Relaxed structures from a DFT study of pyridine adsorbed on amorphous Al2O3 with 7.2 OH per nm²

They can include metastable forms and reference structures, such as a clean host or a free molecule. Learned potentials proposed many of the starting structures, and made any amorphous part.

A slab (Al36C5H19NO61), relaxed in r2SCAN+rVV10 with the first 52 atoms held:
122
Lattice="10.3634 0 0 -0.0736 10.699 0 0 0 30" pbc="T T F"
H 0.559 4.656 6
H 9.607 0.713 6.198
H 5.632 10.403 6.731
O 0.467 5.129 6.828
O 9.748 10.666 6.761
H 9.216 6.821 7.071
O 5.081 10.394 7.52
H 5.85 3.325 7.611
H 1.074 0.032 7.696
O 8.667 6.339 7.703
O 9.895 2.857 7.856
O 7.309 9.059 7.923
O 7.394 1.112 8.008
O 5.21 2.731 8.013
O 2.407 3.369 8.13
Al 9.449 4.684 8.081
Al 1.776 5.05 8.104
O 2.843 6.349 8.106
Al 8.641 10.293 8.097
O 1.708 0.529 8.281
Al 1.059 2.227 8.485
Al 5.694 1.061 8.626
O 7.882 4.029 8.639
O 9.609 8.793 8.656
Al 8.473 2.212 8.85
Al 5.698 9.097 8.78
Al 8.071 7.672 8.858
O 3.776 9.044 9.201
Al 3.864 3.176 9.336
O 0.419 4.942 9.326
O 9.387 0.712 9.424
Al 3.141 7.388 9.432
O 4.031 1.361 9.509
O 6.329 7.542 9.528
Al 2.936 10.63 9.5
O 5.972 10.427 9.972
Al 6.879 4.149 10.114
O 0.801 2.328 10.245
O 5.134 4.168 10.174
Al 10.305 8.272 10.16
O 1.593 7.613 10.329
O 9.011 7.104 10.36
O 7.605 2.534 10.503
O 2.728 4.054 10.619
Al 0.226 0.58 10.739
O 4.096 6.629 10.674
Al 0.954 4.024 10.782
O 1.936 10.629 10.955
O 7.274 5.504 11.122
Al 5.875 6.843 11.183
O 9.971 9.604 11.252
Al 4.009 4.947 11.604
Al 5.886 10.118 11.642
Al 8.887 5.931 11.725
O 10.061 4.55 11.959
Al 8.017 1.819 12.091
Al 2 7.28 12.076
O 9.733 1.312 12.207
O 6.368 8.448 12.201
O 4.384 10.547 12.5
O 6.868 0.565 12.586
O 2.479 5.651 12.558
O 5.237 5.971 12.611
O 0.294 7.446 12.669
Al 2.549 10.4 12.683
O 4.507 3.588 12.791
Al 10.104 9.144 12.902
O 2.767 8.531 13.062
O 7.65 3.117 13.199
O 2.302 1.446 13.305
O 8.626 5.947 13.534
O 0.898 10.243 13.523
Al 0.378 1.229 13.72
Al 3.52 2.549 13.789
Al 6.035 3.35 13.793
Al 9.634 4.362 13.85
Al 7.079 8.48 13.879
Al 5.373 0.233 14.027
O 8.822 8.64 13.958
Al 2.255 5.389 14.284
Al 5.165 6.129 14.311
O 0.195 2.893 14.389
Al 9.959 7.033 14.426
O 5.073 1.911 14.498
O 0.56 5.509 14.551
H 1.599 3.338 14.789
O 2.57 3.704 14.788
O 6.615 9.971 14.787
O 6.014 4.699 14.922
O 3.512 6.531 14.869
O 6.485 7.153 14.85
Al 2.882 8.33 14.924
O 3.889 9.997 14.913
O 9.44 0.823 14.958
O 1.03 8.046 15.16
O 8.64 4.165 15.411
Al 7.605 5.644 15.406
Al 8.032 10.642 15.659
Al 9.234 2.504 15.776
O 8.961 6.832 15.946
H 3.919 10.093 15.878
H 0.84 8.346 16.055
O 7.61 1.587 16.271
H 8.681 7.676 16.355
O 3.136 8.523 16.692
H 6.885 1.892 16.815
O 8.398 9.439 16.867
H 5.617 7.199 17.054
H 2.94 7.759 17.235
O 10.011 2.49 17.335
N 6.968 5.661 17.345
H 0.43 3.027 17.455
H 8.968 9.715 17.586
H 8.321 4.17 17.831
C 6.027 6.51 17.783
C 7.537 4.815 18.219
C 5.606 6.529 19.102
H 4.847 7.238 19.404
C 7.162 4.773 19.551
C 6.176 5.64 20.002
H 7.647 4.07 20.215
H 5.865 5.63 21.039

A slab (Al36C5H19NO61), relaxed in r2SCAN+rVV10 with the first 52 atoms held:
122
Lattice="10.3634 0 0 -0.0736 10.699 0 0 0 30" pbc="T T F"
H 0.559 4.656 6
H 9.607 0.713 6.198
H 5.632 10.403 6.731
O 0.467 5.129 6.828
O 9.748 10.666 6.761
H 9.216 6.821 7.071
O 5.081 10.394 7.52
H 5.85 3.325 7.611
H 1.074 0.032 7.696
O 8.667 6.339 7.703
O 9.895 2.857 7.856
O 7.309 9.059 7.923
O 7.394 1.112 8.008
O 5.21 2.731 8.013
O 2.407 3.369 8.13
Al 9.449 4.684 8.081
Al 1.776 5.05 8.104
O 2.843 6.349 8.106
Al 8.641 10.293 8.097
O 1.708 0.529 8.281
Al 1.059 2.227 8.485
Al 5.694 1.061 8.626
O 7.882 4.029 8.639
O 9.609 8.793 8.656
Al 8.473 2.212 8.85
Al 5.698 9.097 8.78
Al 8.071 7.672 8.858
O 3.776 9.044 9.201
Al 3.864 3.176 9.336
O 0.419 4.942 9.326
O 9.387 0.712 9.424
Al 3.141 7.388 9.432
O 4.031 1.361 9.509
O 6.329 7.542 9.528
Al 2.936 10.63 9.5
O 5.972 10.427 9.972
Al 6.879 4.149 10.114
O 0.801 2.328 10.245
O 5.134 4.168 10.174
Al 10.305 8.272 10.16
O 1.593 7.613 10.329
O 9.011 7.104 10.36
O 7.605 2.534 10.503
O 2.728 4.054 10.619
Al 0.226 0.58 10.739
O 4.096 6.629 10.674
Al 0.954 4.024 10.782
O 1.936 10.629 10.955
O 7.274 5.504 11.122
Al 5.875 6.843 11.183
O 9.971 9.604 11.252
Al 4.009 4.947 11.604
Al 5.899 10.121 11.644
Al 8.885 5.941 11.72
O 10.041 4.541 11.951
Al 8.032 1.821 12.085
Al 1.993 7.264 12.079
O 9.753 1.323 12.216
O 6.375 8.446 12.2
O 4.395 10.534 12.502
O 6.889 0.571 12.577
O 2.475 5.643 12.561
O 5.236 5.967 12.611
O 0.271 7.426 12.656
Al 2.558 10.391 12.684
O 4.527 3.554 12.758
Al 10.098 9.125 12.898
O 2.752 8.527 13.056
O 7.689 3.126 13.203
O 2.315 1.427 13.333
O 8.599 5.948 13.531
O 0.892 10.22 13.526
Al 0.413 1.2 13.711
Al 3.507 2.588 13.833
Al 6.038 3.344 13.763
Al 9.581 4.367 13.816
Al 7.068 8.471 13.883
Al 5.354 0.23 14.037
O 8.815 8.651 13.968
Al 2.256 5.339 14.3
Al 5.145 6.118 14.311
O 0.261 2.911 14.364
Al 9.957 7.013 14.428
O 5.095 1.911 14.504
O 0.538 5.486 14.52
H 1.205 3.261 14.651
O 2.612 3.723 14.798
O 6.619 9.978 14.78
O 9.445 0.886 14.947
O 6.025 4.691 14.902
O 3.497 6.542 14.862
O 6.468 7.148 14.856
Al 2.868 8.313 14.924
O 3.888 9.982 14.913
O 1.008 8.033 15.152
O 8.641 4.141 15.401
Al 7.588 5.637 15.397
Al 8.057 10.63 15.625
Al 9.188 2.5 15.842
O 8.953 6.805 15.941
H 3.892 10.086 15.878
H 0.78 8.43 16
O 7.63 1.545 16.345
H 8.691 7.65 16.36
H 6.794 1.866 16.682
O 3.096 8.54 16.691
O 8.488 9.429 16.812
H 5.455 7.022 17.035
O 10.066 2.522 17.334
N 6.966 5.638 17.343
H 2.809 7.818 17.251
H 0.529 3.003 17.374
H 8.924 9.735 17.609
C 5.948 6.399 17.773
H 8.468 4.305 17.85
C 7.632 4.883 18.232
C 5.551 6.42 19.099
H 4.73 7.06 19.394
C 7.285 4.847 19.571
C 6.225 5.626 20.015
H 7.849 4.217 20.246
H 5.934 5.62 21.058

A slab (Al36C5H19NO61), relaxed in r2SCAN+rVV10 with the first 52 atoms held:
122
Lattice="10.3634 0 0 -0.0736 10.699 0 0 0 30" pbc="T T F"
H 0.559 4.656 6
H 9.607 0.713 6.198
H 5.632 10.403 6.731
O 0.467 5.129 6.828
O 9.748 10.666 6.761
H 9.216 6.821 7.071
O 5.081 10.394 7.52
H 5.85 3.325 7.611
H 1.074 0.032 7.696
O 8.667 6.339 7.703
O 9.895 2.857 7.856
O 7.309 9.059 7.923
O 7.394 1.112 8.008
O 5.21 2.731 8.013
O 2.407 3.369 8.13
Al 9.449 4.684 8.081
Al 1.776 5.05 8.104
O 2.843 6.349 8.106
Al 8.641 10.293 8.097
O 1.708 0.529 8.281
Al 1.059 2.227 8.485
Al 5.694 1.061 8.626
O 7.882 4.029 8.639
O 9.609 8.793 8.656
Al 8.473 2.212 8.85
Al 5.698 9.097 8.78
Al 8.071 7.672 8.858
O 3.776 9.044 9.201
Al 3.864 3.176 9.336
O 0.419 4.942 9.326
O 9.387 0.712 9.424
Al 3.141 7.388 9.432
O 4.031 1.361 9.509
O 6.329 7.542 9.528
Al 2.936 10.63 9.5
O 5.972 10.427 9.972
Al 6.879 4.149 10.114
O 0.801 2.328 10.245
O 5.134 4.168 10.174
Al 10.305 8.272 10.16
O 1.593 7.613 10.329
O 9.011 7.104 10.36
O 7.605 2.534 10.503
O 2.728 4.054 10.619
Al 0.226 0.58 10.739
O 4.096 6.629 10.674
Al 0.954 4.024 10.782
O 1.936 10.629 10.955
O 7.274 5.504 11.122
Al 5.875 6.843 11.183
O 9.971 9.604 11.252
Al 4.009 4.947 11.604
Al 5.891 10.124 11.646
Al 8.892 5.932 11.699
O 10.052 4.549 11.947
Al 8.022 1.815 12.085
Al 1.989 7.271 12.083
O 9.746 1.319 12.218
O 6.372 8.446 12.191
O 4.391 10.521 12.518
O 6.903 0.551 12.57
O 2.475 5.652 12.564
O 5.235 5.969 12.619
O 0.269 7.424 12.666
Al 2.549 10.394 12.689
O 4.523 3.563 12.756
Al 10.089 9.124 12.897
O 2.736 8.532 13.071
O 7.647 3.125 13.18
O 2.317 1.417 13.333
O 8.61 5.922 13.511
O 0.876 10.221 13.534
Al 0.399 1.202 13.725
Al 3.498 2.589 13.822
Al 6.019 3.326 13.772
Al 9.664 4.348 13.808
Al 7.061 8.503 13.872
O 8.812 8.609 13.959
Al 5.326 0.221 14.066
O 0.315 2.921 14.29
Al 2.263 5.353 14.304
Al 5.127 6.134 14.32
O 5.075 1.908 14.481
O 0.543 5.506 14.535
Al 9.956 7.034 14.455
H 1.227 3.248 14.638
O 2.657 3.752 14.794
O 6.486 7.139 14.806
O 6.612 9.985 14.783
O 6.042 4.707 14.916
O 3.493 6.561 14.877
Al 2.843 8.326 14.939
O 3.869 9.978 14.946
O 9.432 0.923 14.973
Al 7.641 5.626 15.091
O 0.981 8.04 15.177
O 8.648 4.133 15.351
Al 8.024 10.673 15.665
Al 9.087 2.497 15.907
O 8.853 6.739 15.943
H 3.888 10.07 15.915
H 0.86 8.284 16.103
H 8.561 7.591 16.333
O 7.577 1.548 16.368
O 2.994 8.519 16.718
O 8.441 9.405 16.788
H 4.787 3.561 16.931
H 6.765 1.724 16.957
H 3.113 7.713 17.219
O 10.149 2.556 17.27
H 2.351 3.219 17.337
C 4.42 2.656 17.404
C 3.066 2.467 17.635
H 8.925 9.646 17.579
N 5.338 1.731 17.698
H 10.246 3.407 17.697
C 4.928 0.579 18.241
C 2.644 1.268 18.192
H 1.585 1.1 18.343
H 5.63 10.544 18.444
C 3.596 0.307 18.51
H 3.239 10.045 18.915

A slab (Al36C5H19NO61), relaxed in r2SCAN+rVV10 with the first 52 atoms held:
122
Lattice="10.3634 0 0 -0.0736 10.699 0 0 0 30" pbc="T T F"
H 0.559 4.656 6
H 9.607 0.713 6.198
H 5.632 10.403 6.731
O 0.467 5.129 6.828
O 9.748 10.666 6.761
H 9.216 6.821 7.071
O 5.081 10.394 7.52
H 5.85 3.325 7.611
H 1.074 0.032 7.696
O 8.667 6.339 7.703
O 9.895 2.857 7.856
O 7.309 9.059 7.923
O 7.394 1.112 8.008
O 5.21 2.731 8.013
O 2.407 3.369 8.13
Al 9.449 4.684 8.081
Al 1.776 5.05 8.104
O 2.843 6.349 8.106
Al 8.641 10.293 8.097
O 1.708 0.529 8.281
Al 1.059 2.227 8.485
Al 5.694 1.061 8.626
O 7.882 4.029 8.639
O 9.609 8.793 8.656
Al 8.473 2.212 8.85
Al 5.698 9.097 8.78
Al 8.071 7.672 8.858
O 3.776 9.044 9.201
Al 3.864 3.176 9.336
O 0.419 4.942 9.326
O 9.387 0.712 9.424
Al 3.141 7.388 9.432
O 4.031 1.361 9.509
O 6.329 7.542 9.528
Al 2.936 10.63 9.5
O 5.972 10.427 9.972
Al 6.879 4.149 10.114
O 0.801 2.328 10.245
O 5.134 4.168 10.174
Al 10.305 8.272 10.16
O 1.593 7.613 10.329
O 9.011 7.104 10.36
O 7.605 2.534 10.503
O 2.728 4.054 10.619
Al 0.226 0.58 10.739
O 4.096 6.629 10.674
Al 0.954 4.024 10.782
O 1.936 10.629 10.955
O 7.274 5.504 11.122
Al 5.875 6.843 11.183
O 9.971 9.604 11.252
Al 4.009 4.947 11.604
Al 5.88 10.122 11.643
Al 8.893 5.927 11.705
O 10.068 4.555 11.958
Al 8.008 1.817 12.093
Al 1.992 7.281 12.079
O 9.727 1.308 12.209
O 6.367 8.452 12.195
O 4.38 10.537 12.509
O 6.873 0.557 12.582
O 2.474 5.653 12.558
O 5.236 5.973 12.616
O 0.286 7.44 12.674
Al 2.544 10.396 12.687
O 4.493 3.604 12.812
Al 10.094 9.142 12.901
O 2.757 8.525 13.073
O 7.608 3.121 13.179
O 2.298 1.437 13.3
O 8.625 5.932 13.512
O 0.894 10.232 13.52
Al 0.375 1.219 13.728
Al 3.5 2.55 13.793
Al 6.014 3.333 13.815
Al 9.697 4.346 13.837
Al 7.07 8.516 13.875
Al 5.347 0.228 14.049
O 8.819 8.61 13.953
Al 2.251 5.392 14.284
Al 5.145 6.146 14.316
O 0.212 2.887 14.36
O 5.048 1.908 14.492
Al 9.955 7.054 14.455
O 0.555 5.527 14.553
H 1.591 3.334 14.812
O 2.56 3.713 14.783
O 6.495 7.149 14.804
O 6.61 9.989 14.79
O 6.037 4.722 14.936
O 3.5 6.533 14.879
Al 2.858 8.335 14.937
O 3.861 9.995 14.928
O 9.463 0.819 14.979
Al 7.656 5.636 15.1
O 0.999 8.052 15.182
O 8.648 4.167 15.361
Al 8.013 10.693 15.691
Al 9.215 2.506 15.79
O 8.858 6.772 15.946
H 3.885 10.121 15.892
H 0.881 8.273 16.114
O 7.606 1.625 16.263
H 8.551 7.619 16.334
O 3.05 8.492 16.71
O 8.35 9.428 16.845
H 6.859 1.886 16.877
O 10.181 2.522 17.239
H 3.144 7.676 17.201
H 4.924 3.926 17.276
C 4.52 2.964 17.573
H 2.465 3.598 17.605
H 8.907 9.648 17.594
N 5.407 1.974 17.702
C 3.157 2.78 17.755
H 10.056 3.274 17.818
C 4.953 0.76 18.033
C 2.688 1.515 18.082
H 5.628 10.675 18.115
C 3.608 0.485 18.238
H 1.621 1.357 18.176
H 3.22 10.174 18.46

A slab (Al36C5H19NO61), relaxed in r2SCAN+rVV10 with the first 52 atoms held:
122
Lattice="10.3634 0 0 -0.0736 10.699 0 0 0 30" pbc="T T F"
H 0.559 4.656 6
H 9.607 0.713 6.198
H 5.632 10.403 6.731
O 0.467 5.129 6.828
O 9.748 10.666 6.761
H 9.216 6.821 7.071
O 5.081 10.394 7.52
H 5.85 3.325 7.611
H 1.074 0.032 7.696
O 8.667 6.339 7.703
O 9.895 2.857 7.856
O 7.309 9.059 7.923
O 7.394 1.112 8.008
O 5.21 2.731 8.013
O 2.407 3.369 8.13
Al 9.449 4.684 8.081
Al 1.776 5.05 8.104
O 2.843 6.349 8.106
Al 8.641 10.293 8.097
O 1.708 0.529 8.281
Al 1.059 2.227 8.485
Al 5.694 1.061 8.626
O 7.882 4.029 8.639
O 9.609 8.793 8.656
Al 8.473 2.212 8.85
Al 5.698 9.097 8.78
Al 8.071 7.672 8.858
O 3.776 9.044 9.201
Al 3.864 3.176 9.336
O 0.419 4.942 9.326
O 9.387 0.712 9.424
Al 3.141 7.388 9.432
O 4.031 1.361 9.509
O 6.329 7.542 9.528
Al 2.936 10.63 9.5
O 5.972 10.427 9.972
Al 6.879 4.149 10.114
O 0.801 2.328 10.245
O 5.134 4.168 10.174
Al 10.305 8.272 10.16
O 1.593 7.613 10.329
O 9.011 7.104 10.36
O 7.605 2.534 10.503
O 2.728 4.054 10.619
Al 0.226 0.58 10.739
O 4.096 6.629 10.674
Al 0.954 4.024 10.782
O 1.936 10.629 10.955
O 7.274 5.504 11.122
Al 5.875 6.843 11.183
O 9.971 9.604 11.252
Al 4.009 4.947 11.604
Al 5.897 10.126 11.646
Al 8.885 5.936 11.721
O 10.041 4.537 11.952
Al 8.037 1.818 12.083
Al 1.995 7.264 12.078
O 9.759 1.326 12.211
O 6.376 8.45 12.2
O 4.396 10.534 12.511
O 6.897 0.567 12.577
O 2.477 5.646 12.564
O 5.233 5.974 12.61
O 4.531 3.551 12.745
O 0.272 7.425 12.66
Al 2.557 10.392 12.683
Al 10.096 9.125 12.898
O 2.749 8.53 13.053
O 7.703 3.124 13.202
O 2.315 1.425 13.328
O 8.601 5.932 13.54
O 0.889 10.219 13.534
Al 0.412 1.201 13.707
Al 6.042 3.332 13.747
Al 3.51 2.588 13.824
Al 9.578 4.345 13.82
Al 7.07 8.479 13.879
O 8.817 8.64 13.967
Al 5.351 0.228 14.053
Al 2.259 5.34 14.303
Al 5.156 6.125 14.312
O 0.271 2.901 14.376
Al 9.964 7 14.423
O 5.094 1.912 14.488
O 0.536 5.468 14.523
H 1.211 3.255 14.66
O 2.627 3.725 14.793
O 6.627 9.983 14.795
O 9.403 0.901 14.911
O 6.042 4.689 14.867
O 3.509 6.541 14.868
O 6.478 7.156 14.852
Al 2.87 8.308 14.915
O 3.898 9.965 14.923
O 1.021 8.006 15.151
O 8.645 4.122 15.421
Al 7.598 5.629 15.381
Al 8.063 10.629 15.638
Al 9.207 2.489 15.869
O 8.953 6.797 15.948
H 3.925 10.012 15.895
H 0.933 8.142 16.103
H 8.709 7.668 16.321
O 7.65 1.516 16.447
O 3.032 8.522 16.702
O 8.473 9.432 16.846
H 6.382 3.621 17.109
H 3.217 7.724 17.197
O 10.116 2.414 17.334
N 6.777 5.631 17.261
H 7.406 1.551 17.372
H 9.182 9.672 17.448
H 0.397 3.096 17.519
H 7.019 7.669 17.526
C 6.264 4.491 17.743
C 6.611 6.763 17.96
C 5.585 4.436 18.947
C 5.931 6.79 19.166
H 5.183 3.493 19.294
C 5.411 5.607 19.671
H 5.808 7.73 19.686
H 4.869 5.6 20.609

A slab (Al36C5H19NO61), relaxed in r2SCAN+rVV10 with the first 52 atoms held:
122
Lattice="10.3634 0 0 -0.0736 10.699 0 0 0 30" pbc="T T F"
H 0.559 4.656 6
H 9.607 0.713 6.198
H 5.632 10.403 6.731
O 0.467 5.129 6.828
O 9.748 10.666 6.761
H 9.216 6.821 7.071
O 5.081 10.394 7.52
H 5.85 3.325 7.611
H 1.074 0.032 7.696
O 8.667 6.339 7.703
O 9.895 2.857 7.856
O 7.309 9.059 7.923
O 7.394 1.112 8.008
O 5.21 2.731 8.013
O 2.407 3.369 8.13
Al 9.449 4.684 8.081
Al 1.776 5.05 8.104
O 2.843 6.349 8.106
Al 8.641 10.293 8.097
O 1.708 0.529 8.281
Al 1.059 2.227 8.485
Al 5.694 1.061 8.626
O 7.882 4.029 8.639
O 9.609 8.793 8.656
Al 8.473 2.212 8.85
Al 5.698 9.097 8.78
Al 8.071 7.672 8.858
O 3.776 9.044 9.201
Al 3.864 3.176 9.336
O 0.419 4.942 9.326
O 9.387 0.712 9.424
Al 3.141 7.388 9.432
O 4.031 1.361 9.509
O 6.329 7.542 9.528
Al 2.936 10.63 9.5
O 5.972 10.427 9.972
Al 6.879 4.149 10.114
O 0.801 2.328 10.245
O 5.134 4.168 10.174
Al 10.305 8.272 10.16
O 1.593 7.613 10.329
O 9.011 7.104 10.36
O 7.605 2.534 10.503
O 2.728 4.054 10.619
Al 0.226 0.58 10.739
O 4.096 6.629 10.674
Al 0.954 4.024 10.782
O 1.936 10.629 10.955
O 7.274 5.504 11.122
Al 5.875 6.843 11.183
O 9.971 9.604 11.252
Al 4.009 4.947 11.604
Al 5.885 10.119 11.642
Al 8.893 5.938 11.704
O 10.052 4.547 11.952
Al 8.015 1.814 12.086
Al 1.986 7.264 12.082
O 9.742 1.323 12.212
O 6.374 8.451 12.2
O 4.387 10.53 12.505
O 6.882 0.554 12.578
O 2.473 5.644 12.563
O 5.228 5.976 12.62
O 0.26 7.408 12.649
Al 2.551 10.392 12.689
O 4.512 3.561 12.76
Al 10.096 9.112 12.895
O 2.725 8.531 13.069
O 7.637 3.121 13.175
O 2.31 1.419 13.335
O 8.607 5.923 13.517
O 0.875 10.219 13.537
Al 0.392 1.2 13.715
Al 3.496 2.586 13.829
Al 6.014 3.334 13.768
Al 9.662 4.358 13.806
Al 7.066 8.512 13.884
Al 5.356 0.234 14.042
O 8.819 8.602 13.96
O 0.306 2.918 14.318
Al 2.268 5.347 14.303
Al 5.123 6.15 14.325
O 5.074 1.912 14.497
O 0.551 5.513 14.537
Al 9.946 7.029 14.457
H 1.235 3.246 14.643
O 2.642 3.74 14.81
O 6.482 7.152 14.816
O 6.634 10.004 14.798
O 9.415 0.919 14.942
O 6.043 4.717 14.887
O 3.477 6.574 14.872
Al 2.834 8.337 14.947
O 3.905 9.97 14.914
Al 7.629 5.621 15.114
O 0.954 8.053 15.181
O 8.652 4.131 15.338
Al 8.033 10.688 15.693
Al 9.156 2.507 15.88
O 8.853 6.732 15.949
H 0.667 8.637 15.893
H 3.891 10.087 15.879
H 8.578 7.584 16.344
O 7.646 1.567 16.43
O 3.022 8.622 16.7
O 8.542 9.413 16.773
H 6.946 1.982 17.005
O 10.157 2.565 17.282
H 4.125 2.759 17.305
H 2.579 8.039 17.316
H 0.427 3.276 17.373
H 3.243 5.067 17.454
C 4.784 3.583 17.559
C 4.292 4.879 17.64
H 8.9 9.67 17.625
N 6.068 3.28 17.752
C 5.173 5.914 17.916
H 4.829 6.943 17.938
C 6.914 4.277 18.042
C 6.514 5.604 18.128
H 7.953 3.994 18.191
H 7.239 6.374 18.358

A slab (Al36H14O61), relaxed in r2SCAN+rVV10 with the first 52 atoms held:
111
Lattice="10.3634 0 0 -0.0736 10.699 0 0 0 30" pbc="T T F"
H 0.559 4.656 6
H 9.607 0.713 6.198
H 5.632 10.403 6.731
O 0.467 5.129 6.828
O 9.748 10.666 6.761
H 9.216 6.821 7.071
O 5.081 10.394 7.52
H 5.85 3.325 7.611
H 1.074 0.032 7.696
O 8.667 6.339 7.703
O 9.895 2.857 7.856
O 7.309 9.059 7.923
O 7.394 1.112 8.008
O 5.21 2.731 8.013
O 2.407 3.369 8.13
Al 9.449 4.684 8.081
Al 1.776 5.05 8.104
O 2.843 6.349 8.106
Al 8.641 10.293 8.097
O 1.708 0.529 8.281
Al 1.059 2.227 8.485
Al 5.694 1.061 8.626
O 7.882 4.029 8.639
O 9.609 8.793 8.656
Al 8.473 2.212 8.85
Al 5.698 9.097 8.78
Al 8.071 7.672 8.858
O 3.776 9.044 9.201
Al 3.864 3.176 9.336
O 0.419 4.942 9.326
O 9.387 0.712 9.424
Al 3.141 7.388 9.432
O 4.031 1.361 9.509
O 6.329 7.542 9.528
Al 2.936 10.63 9.5
O 5.972 10.427 9.972
Al 6.879 4.149 10.114
O 0.801 2.328 10.245
O 5.134 4.168 10.174
Al 10.305 8.272 10.16
O 1.593 7.613 10.329
O 9.011 7.104 10.36
O 7.605 2.534 10.503
O 2.728 4.054 10.619
Al 0.226 0.58 10.739
O 4.096 6.629 10.674
Al 0.954 4.024 10.782
O 1.936 10.629 10.955
O 7.274 5.504 11.122
Al 5.875 6.843 11.183
O 9.971 9.604 11.252
Al 4.009 4.947 11.604
Al 5.877 10.121 11.641
Al 8.894 5.928 11.706
O 10.07 4.554 11.959
Al 8.004 1.816 12.093
Al 1.991 7.278 12.08
O 9.727 1.318 12.199
O 6.366 8.452 12.194
O 4.379 10.545 12.5
O 6.87 0.553 12.584
O 2.477 5.653 12.566
O 5.235 5.974 12.619
O 0.282 7.435 12.672
Al 2.545 10.401 12.686
O 4.49 3.603 12.81
Al 10.098 9.139 12.902
O 2.747 8.532 13.067
O 7.601 3.119 13.176
O 2.297 1.443 13.296
O 8.628 5.929 13.514
O 0.887 10.242 13.526
Al 0.369 1.227 13.715
Al 3.503 2.55 13.796
Al 6.01 3.341 13.812
Al 9.706 4.348 13.835
Al 7.071 8.514 13.872
Al 5.357 0.233 14.039
O 8.819 8.612 13.955
Al 2.26 5.395 14.296
Al 5.144 6.152 14.322
O 0.226 2.89 14.37
O 5.054 1.911 14.497
Al 9.955 7.051 14.458
O 0.561 5.526 14.555
H 1.608 3.336 14.821
O 2.575 3.713 14.801
O 6.5 7.151 14.803
O 6.615 9.987 14.793
O 9.401 0.847 14.923
O 6.037 4.725 14.933
O 3.5 6.551 14.883
Al 2.853 8.346 14.935
O 3.881 10 14.906
Al 7.655 5.63 15.101
O 0.993 8.053 15.177
O 8.649 4.155 15.354
Al 8.024 10.662 15.684
Al 9.236 2.508 15.782
O 8.86 6.759 15.945
H 3.901 10.069 15.878
H 0.852 8.352 16.084
O 7.602 1.599 16.303
H 8.565 7.602 16.348
O 3.037 8.598 16.69
O 8.421 9.42 16.832
H 7.081 1.838 17.069
O 10.108 2.424 17.269
H 3.078 7.852 17.285
H 0.203 3.191 17.608
H 8.957 9.657 17.59
